Relaxed structures: Pmmn Cu3Al(100) on P63/mmc Ti2InN(0001)

2 cells of Cu3Al(100) on 6 of Ti2InN(0001), with [010] along [1-100]; the film is strained by +4.2% and +2.2% in the plane and −1.6% along its normal. The learned potential PET-MAD placed the film on the substrate, for up to three pairs of terminations. DFT then relaxed up to 6 Å on each side of the interface, with the rest of the substrate held and the rest of the film rigid, and the same atoms of each slab alone.

The interface (12 Al, 36 Cu, 12 In, 12 N and 24 Ti atoms), relaxed in r2SCAN+rVV10:
96
Lattice="0 5.3086 0 -9.1948 0 0 0 0 38.4" pbc="T T F"
In -6.138 1.757 7.154
In -3.073 1.757 7.154
In -0.008 1.757 7.154
In -7.671 4.412 7.154
In -4.606 4.412 7.154
In -1.541 4.412 7.154
Ti -7.666 0.88 9.609
Ti -4.601 0.88 9.609
Ti -1.536 0.88 9.609
Ti -6.133 3.534 9.609
Ti -3.068 3.534 9.609
Ti -0.004 3.534 9.609
N -7.667 2.651 10.719
N -4.602 2.651 10.719
N -1.537 2.651 10.719
N -6.134 5.306 10.719
N -3.069 5.306 10.719
N -0.004 5.306 10.719
Ti -6.133 1.766 11.821
Ti -3.068 1.766 11.821
Ti -0.003 1.766 11.821
Ti -7.665 4.42 11.821
Ti -4.601 4.42 11.821
Ti -1.536 4.42 11.821
In -7.662 0.885 14.177
In -4.597 0.885 14.177
In -1.532 0.885 14.177
In -6.13 3.539 14.177
In -3.065 3.539 14.177
In 0 3.539 14.177
Ti -6.13 1.761 16.547
Ti -1.533 4.418 16.54
Ti -9.184 1.764 16.562
Ti -3.075 1.763 16.561
Ti -7.675 4.414 16.559
Ti -4.585 4.411 16.561
N -1.532 2.646 17.622
N -6.13 5.285 17.611
N -9.185 0.001 17.667
N -4.583 2.648 17.673
N -7.677 2.651 17.672
N -3.074 5.303 17.667
Ti -1.534 0.883 18.733
Ti -6.13 3.515 18.737
Ti -7.596 0.886 18.781
Ti -4.66 0.88 18.778
Ti -3.002 3.541 18.782
Ti -0.062 3.553 18.777
Cu -6.124 2.115 20.933
Cu -1.518 2.302 20.949
Cu -8.667 0.904 21.033
Cu -3.596 0.966 21.027
Cu -8.197 3.536 21.029
Cu -4.072 3.582 21.033
Al -1.538 4.749 21.026
Al -6.136 4.983 21.04
Cu -6.945 0.909 23.045
Cu -2.346 3.522 23.042
Cu -2.178 0.881 23.071
Al -4.58 2.172 23.074
Al -9.17 2.283 23.081
Cu -6.776 3.548 23.07
Cu -9.14 4.837 23.075
Cu -4.539 4.926 23.081
Cu -8.422 0.893 25.111
Cu -3.769 0.897 25.11
Cu -6.119 2.204 25.114
Cu -1.521 2.228 25.116
Cu -8.366 3.548 25.111
Cu -3.822 3.546 25.11
Al -1.509 4.841 25.101
Al -6.105 4.897 25.102
Cu -6.862 0.886 27.144
Cu -2.264 0.886 27.144
Al -9.146 2.218 27.147
Al -4.549 2.218 27.147
Cu -6.863 3.548 27.144
Cu -2.265 3.548 27.144
Cu -9.155 4.872 27.144
Cu -4.557 4.872 27.144
Cu -8.388 0.901 29.177
Cu -3.79 0.901 29.177
Cu -6.092 2.217 29.167
Cu -1.494 2.217 29.167
Cu -8.392 3.537 29.177
Cu -3.795 3.537 29.177
Al -6.097 4.873 29.19
Al -1.5 4.873 29.19
Cu -6.848 0.897 31.203
Cu -2.25 0.897 31.203
Cu -6.851 3.538 31.201
Cu -2.253 3.538 31.201
Cu -9.151 4.873 31.196
Cu -4.554 4.873 31.196
Al -9.153 2.218 31.279
Al -4.556 2.218 31.279

The strained slab of Pmmn Cu3Al(100) alone (12 Al and 36 Cu atoms), relaxed in r2SCAN+rVV10:
48
Lattice="0 5.3086 0 -9.1948 0 0 0 0 24" pbc="T T F"
Cu -8.41 0.864 6.929
Cu -3.812 0.864 6.929
Cu -6.113 2.196 6.942
Cu -1.517 2.196 6.942
Cu -8.409 3.527 6.929
Cu -3.812 3.527 6.929
Al -6.098 4.849 6.862
Al -1.501 4.85 6.862
Cu -6.864 0.855 8.944
Cu -2.267 0.854 8.944
Al -9.155 2.196 8.945
Al -4.556 2.196 8.945
Cu -6.865 3.537 8.944
Cu -2.267 3.537 8.944
Cu -9.161 4.85 8.966
Cu -4.564 4.85 8.966
Cu -8.401 0.874 10.981
Cu -3.804 0.874 10.981
Cu -6.125 2.196 10.978
Cu -1.529 2.196 10.979
Cu -8.401 3.518 10.981
Cu -3.804 3.519 10.981
Al -6.111 4.85 10.984
Al -1.513 4.85 10.984
Cu -6.864 0.866 13.018
Cu -2.267 0.866 13.018
Al -9.149 2.197 13.021
Al -4.552 2.197 13.021
Cu -6.865 3.527 13.018
Cu -2.268 3.527 13.018
Cu -9.157 4.852 13.018
Cu -4.56 4.852 13.018
Cu -6.094 2.196 15.041
Cu -1.497 2.196 15.041
Cu -8.39 0.88 15.051
Cu -3.793 0.88 15.051
Cu -8.395 3.516 15.051
Cu -3.797 3.516 15.051
Al -6.1 4.852 15.064
Al -1.502 4.852 15.064
Cu -6.85 0.876 17.077
Cu -2.253 0.876 17.077
Cu -6.853 3.517 17.075
Cu -2.256 3.517 17.075
Cu -9.154 4.852 17.07
Cu -4.556 4.852 17.07
Al -9.156 2.197 17.153
Al -4.558 2.197 17.153
